Relaxed structures: Rh6In3B2Sn2

One point defect at a time was put into Rh6In3B2Sn2: In-on-Rh antisite; In vacancy; Sn vacancy. The perfect cell has 26 atoms. Its lattice was held, and the atoms relaxed.

Rh6In3B2Sn2 (P-62m), relaxed in r2SCAN:
{"group": "P-62m", "cell": {"a": 6.565, "c": 5.622}, "sites": [["B", "1a", 0, 0, 0], ["B", "1b", 0, 0, 0.5], ["In", "3f", 0, 0.5941, 0], ["Rh", "6i", 0, 0.252, 0.2577], ["Sn", "2d", "1/3", "2/3", 0.5]]}

Rh6In3B2Sn2 (P-62m), relaxed in PBEsol:
{"group": "P-62m", "cell": {"a": 6.539, "c": 5.584}, "sites": [["B", "1a", 0, 0, 0], ["B", "1b", 0, 0, 0.5], ["In", "3f", 0, 0.5934, 0], ["Rh", "6i", 0, 0.2517, 0.2576], ["Sn", "2d", "1/3", "2/3", 0.5]]}

A neutral In-on-Rh antisite in Rh6In3B2Sn2 (P-62m), 26-atom cell, relaxed in r2SCAN:
26
Lattice="6.565 0 0 -3.2825 5.6855 0 0 0 11.243" pbc="T T T"
Rh -0.804 1.419 1.42
Rh 2.479 4.266 1.42
In 1.715 0 1.539
B 6.322 0 2.886
Sn 3.433 2.067 2.947
Sn 0.151 3.619 2.947
Rh 1.644 0 4.145
Rh -0.803 1.442 4.204
Rh 2.48 4.243 4.204
In 3.9 0 5.623
B 0.06 0 5.66
In 1.385 2.284 5.667
In -1.897 3.402 5.667
Rh -0.788 1.42 7.045
Rh 2.495 4.265 7.045
Rh 1.699 0 7.137
B 0.039 0 8.416
Sn 3.29 1.894 8.372
Sn 0.008 3.791 8.372
Rh 5.721 1.438 9.727
Rh 2.439 4.247 9.727
Rh 1.589 0 9.951
In 3.941 0 11.11
B 6.387 0 11.119
In 1.178 2.456 11.148
In 4.46 3.229 11.148

A neutral In-on-Rh antisite in Rh6In3B2Sn2 (P-62m), 26-atom cell, relaxed in PBEsol:
26
Lattice="6.5394 0 0 -3.2697 5.6633 0 0 0 11.1678" pbc="T T T"
Rh -0.802 1.414 1.413
Rh 2.467 4.25 1.413
In 1.71 0 1.52
B 6.307 0 2.867
Sn 3.42 2.055 2.921
Sn 0.15 3.608 2.921
Rh 1.634 0 4.114
Rh -0.797 1.437 4.179
Rh 2.472 4.226 4.179
B 0.056 0 5.62
In 3.879 0 5.582
In 1.381 2.277 5.629
In -1.889 3.386 5.629
Rh -0.789 1.414 6.999
Rh 2.481 4.25 6.999
Rh 1.688 0 7.083
Sn 3.273 1.885 8.321
Sn 0.004 3.778 8.321
B 0.035 0 8.36
Rh 5.702 1.433 9.665
Rh 2.432 4.23 9.665
Rh 1.584 0 9.874
In 3.922 0 11.04
B 6.365 0 11.048
In 1.18 2.444 11.078
In 4.45 3.219 11.078

A neutral In vacancy in Rh6In3B2Sn2 (P-62m), 26-atom cell, relaxed in r2SCAN:
{"group": "Amm2", "cell": {"a": 11.243, "b": 11.371, "c": 6.565}, "sites": [["B", "2a", 0, 0, 0.0229], ["B", "2b", 0.5, 0, 0.9947], ["B", "4c", 0.2462, 0, 0.9929], ["In", "2b", 0.5, 0, 0.3998], ["In", "4d", 0, 0.205, 0.8058], ["In", "4e", 0.5, 0.2037, 0.7929], ["Rh", "4c", 0.1288, 0, 0.7513], ["Rh", "4c", 0.3711, 0, 0.7424], ["Rh", "8f", 0.1276, 0.1252, 0.1323], ["Rh", "8f", 0.37, 0.1258, 0.1209], ["Sn", "8f", 0.2442, 0.1667, 0.4981]]}

A neutral In vacancy in Rh6In3B2Sn2 (P-62m), 26-atom cell, relaxed in PBEsol:
{"group": "Amm2", "cell": {"a": 11.168, "b": 11.327, "c": 6.539}, "sites": [["B", "2a", 0, 0, 0.9818], ["B", "2b", 0.5, 0, 0.0042], ["B", "4c", 0.2462, 0, 0.0068], ["In", "2b", 0.5, 0, 0.5986], ["In", "4d", 0, 0.2049, 0.1957], ["In", "4e", 0.5, 0.204, 0.2066], ["Rh", "4c", 0.1286, 0, 0.2501], ["Rh", "4c", 0.3711, 0, 0.2563], ["Rh", "8f", 0.1274, 0.1248, 0.8679], ["Rh", "8f", 0.37, 0.1257, 0.8784], ["Sn", "8f", 0.2445, 0.1667, 0.5014]]}

A neutral Sn vacancy in Rh6In3B2Sn2 (P-62m), 26-atom cell, relaxed in r2SCAN:
{"group": "P-6", "cell": {"a": 6.565, "c": 11.243}, "sites": [["B", "1e", "2/3", "1/3", 0], ["B", "1f", "2/3", "1/3", 0.5], ["B", "2i", "2/3", "1/3", 0.2502], ["In", "6l", 0.0675, 0.7456, 0.2456], ["Rh", "6l", 0.4161, 0.0797, 0.3785], ["Rh", "6l", 0.4279, 0.077, 0.1217], ["Sn", "1b", 0, 0, 0.5], ["Sn", "1c", "1/3", "2/3", 0], ["Sn", "1d", "1/3", "2/3", 0.5]]}

A neutral Sn vacancy in Rh6In3B2Sn2 (P-62m), 26-atom cell, relaxed in PBEsol:
{"group": "P-6", "cell": {"a": 6.539, "c": 11.168}, "sites": [["B", "1e", "2/3", "1/3", 0], ["B", "1f", "2/3", "1/3", 0.5], ["B", "2i", "2/3", "1/3", 0.25], ["In", "6l", 0.0681, 0.7462, 0.2458], ["Rh", "6l", 0.4166, 0.0799, 0.3785], ["Rh", "6l", 0.4274, 0.0772, 0.1216], ["Sn", "1b", 0, 0, 0.5], ["Sn", "1c", "1/3", "2/3", 0], ["Sn", "1d", "1/3", "2/3", 0.5]]}
